Relaxed crystal structures

RbCuCrF6 (C2), relaxed in r2SCAN+U:
{"group": "C2", "cell": {"a": 9.937, "b": 10.534, "c": 6.964, "beta": 132.35}, "sites": [["Rb", "2a", 0, 0, 0], ["Rb", "2b", 0, 0.2662, 0.5], ["Cu", "4c", 0.0001, 0.6653, 0.253], ["Cr", "4c", 0.2495, 0.919, 0.7481], ["F", "2a", 0, 0.3662, 0], ["F", "2a", 0, 0.7293, 0], ["F", "2b", 0, 0.5941, 0.5], ["F", "2b", 0, 0.9752, 0.5], ["F", "4c", 0.1974, 0.789, 0.8813], ["F", "4c", 0.2068, 0.5515, 0.3912], ["F", "4c", 0.2133, 0.8089, 0.5028], ["F", "4c", 0.2206, 0.5328, 0.0162]]}

RbCr2OF5 (I41md), relaxed in r2SCAN+U:
{"group": "I4_1md", "cell": {"a": 7.156, "c": 10.2}, "sites": [["Rb", "4a", 0, 0, 0.5], ["Cr", "8b", 0, 0.2388, 0.1504], ["O", "4a", 0, 0, 0.2126], ["F", "4a", 0, 0, 0.8348], ["F", "16c", 0.1953, 0.1992, 0.0218]]}

RbCrF4 (P4/mmm), relaxed in r2SCAN+U:
{"group": "P4/mmm", "cell": {"a": 3.832, "c": 6.408}, "sites": [["Rb", "1d", 0.5, 0.5, 0.5], ["Cr", "1a", 0, 0, 0], ["F", "2f", 0, 0.5, 0], ["F", "2g", 0, 0, 0.2932]]}

KCr2OF5 (P4/mmm), relaxed in r2SCAN+U:
{"group": "P4/mmm", "cell": {"a": 5.531, "c": 7.629}, "sites": [["K", "1a", 0, 0, 0], ["K", "1d", 0.5, 0.5, 0.5], ["Cr", "4i", 0, 0.5, 0.2365], ["O", "2f", 0, 0.5, 0], ["F", "2e", 0, 0.5, 0.5], ["F", "8r", 0.2495, 0.2495, 0.2548]]}

KCr2OF5 (P4/mmm), relaxed in PBE+U:
{"group": "P4/mmm", "cell": {"a": 5.618, "c": 7.719}, "sites": [["K", "1a", 0, 0, 0], ["K", "1d", 0.5, 0.5, 0.5], ["Cr", "4i", 0, 0.5, 0.2356], ["O", "2f", 0, 0.5, 0], ["F", "2e", 0, 0.5, 0.5], ["F", "8r", 0.2497, 0.2497, 0.2534]]}

K2Cr2NF5 (P4/mmm), relaxed in r2SCAN+U:
{"group": "P4/mmm", "cell": {"a": 4.004, "c": 7.868}, "sites": [["K", "1c", 0.5, 0.5, 0], ["K", "1d", 0.5, 0.5, 0.5], ["Cr", "2g", 0, 0, 0.2273], ["N", "1a", 0, 0, 0], ["F", "1b", 0, 0, 0.5], ["F", "4i", 0, 0.5, 0.2593]]}

CrReF6 (I4/mmm), relaxed in r2SCAN+U:
{"group": "I4/mmm", "cell": {"a": 5.594, "c": 8.434}, "sites": [["Cr", "2a", 0, 0, 0], ["Re", "2b", 0, 0, 0.5], ["F", "4e", 0, 0, 0.269], ["F", "8h", 0.2519, 0.2519, 0]]}

CrTcF7 (Cmmm), relaxed in r2SCAN+U:
{"group": "Cmmm", "cell": {"a": 5.516, "b": 15.557, "c": 5.496}, "sites": [["Cr", "4i", 0, 0.1264, 0], ["Tc", "4j", 0, 0.371, 0.5], ["F", "2a", 0, 0, 0], ["F", "2c", 0.5, 0, 0.5], ["F", "4i", 0, 0.2404, 0], ["F", "4j", 0, 0.253, 0.5], ["F", "16r", 0.2496, 0.12, 0.2504]]}

CrMoOF4 (P-1), relaxed in r2SCAN+U:
{"group": "P-1", "cell": {"a": 6.807, "b": 4.853, "c": 5.553, "alpha": 88.44, "beta": 101.95, "gamma": 70.64}, "sites": [["Mo", "2i", 0.2922, 0.1108, 0.2988], ["Cr", "2i", 0.2936, 0.6154, 0.7806], ["O", "2i", 0.4071, 0.8665, 0.6388], ["F", "2i", 0.4093, 0.7061, 0.1241], ["F", "2i", 0.9773, 0.0981, 0.2446], ["F", "2i", 0.2002, 0.3434, 0.947], ["F", "2i", 0.2004, 0.4916, 0.4685]]}

CrWOF4 (P-1), relaxed in r2SCAN+U:
{"group": "P-1", "cell": {"a": 6.827, "b": 4.875, "c": 5.566, "alpha": 88.64, "beta": 102.24, "gamma": 70.13}, "sites": [["W", "2i", 0.2967, 0.1083, 0.3014], ["Cr", "2i", 0.2913, 0.6151, 0.7815], ["O", "2i", 0.4036, 0.8643, 0.6427], ["F", "2i", 0.4094, 0.7067, 0.1253], ["F", "2i", -0.0177, 0.0986, 0.2449], ["F", "2i", 0.2011, 0.3413, 0.9499], ["F", "2i", 0.1994, 0.4894, 0.4688]]}

AgCr2OF5 (P4/mbm), relaxed in r2SCAN+U:
{"group": "P4/mbm", "cell": {"a": 5.405, "c": 7.626}, "sites": [["Ag", "2d", 0, 0.5, 0], ["Cr", "4e", 0, 0, 0.2475], ["O", "2a", 0, 0, 0], ["F", "2b", 0, 0, 0.5], ["F", "8k", 0.2085, 0.7085, 0.2581]]}
